Crystal record: SrPbF6 (R-3)

SrPbF6 was derived from SrGeF6 (R-3; itself a constructed crystal) by replacing Ge by Pb.

The geometry is from PBEsol (Quantum ESPRESSO, 80 Ry cutoff) under symmetry constraints. Values from the hybrid HSE06 (VASP) and the machine-learned potential SevenNet-0 follow a separate relaxation.

Computing times, on virtual CPUs of a shared Intel Xeon server
Method | k-points | One run
PBEsol (Quantum ESPRESSO) | 6×6×6 | 2.5 min on 4 CPUs
rMGGAC (VASP) | 6×6×6 | not given
HSE06 (VASP) | 3×3×3 | not given
SevenNet-0 | n/a | under 1 s on 1 CPU
One run is the wall time to compute the 8-atom cell from scratch, at fixed geometry with those k-points, plus any analysis of its bands, orbitals and charges, which differs between methods. Semilocal runs correct the energies, forces and stresses of HSE06 (VASP) for a coarse k-mesh, and a single run's time leaves them out.

Spin-orbit coupling is left out of the properties listed below, though the crystal holds Pb. The HSE06 k-mesh is coarse, which can put its gap about 0.05 eV off.

data_SrPbF6
_symmetry_space_group_name_H-M 'R-3'
_symmetry_Int_Tables_number 148
_cell_length_a 6.09
_cell_length_b 6.09
_cell_length_c 15.537
_cell_angle_alpha 90
_cell_angle_beta 90
_cell_angle_gamma 120
loop_
_atom_site_label
_atom_site_fract_x
_atom_site_fract_y
_atom_site_fract_z
F1 0.0249 0.4318 0.2442
Pb1 0 0 0.5
Sr1 0 0 0

Sr has 6 F at 2.39 Å; Pb has 6 F at 2.08 Å.

Property | Method and value
Band gap (eV) | PBEsol gives 3.76, HSE06 gives 6.11
Formation energy (eV/atom) | PBEsol gives −2.720, HSE06 gives −2.805, SevenNet-0 gives −2.676
Volume per atom (Å³) | PBEsol gives 20.79, HSE06 gives 22.25, SevenNet-0 gives 20.67
Bulk modulus (GPa) | SevenNet-0 gives 25
Harmonic-mean electron mass (m_e) | PBEsol gives 1.049, HSE06 gives 0.911
Harmonic-mean hole mass (m_e) | HSE06 gives 1.51

In PBEsol the gap is direct; the valence edge is mainly F p; the conduction edge is mainly F p and Pb s. Local-orbital LDA in the program SIESTA has no result, as its relaxation didn't settle in 14 steps. r2SCAN in the program GPAW has no result, as its relaxation didn't settle in 14 steps.

At 0 K, SevenNet-0 finds no imaginary vibration in a supercell of 64 atoms.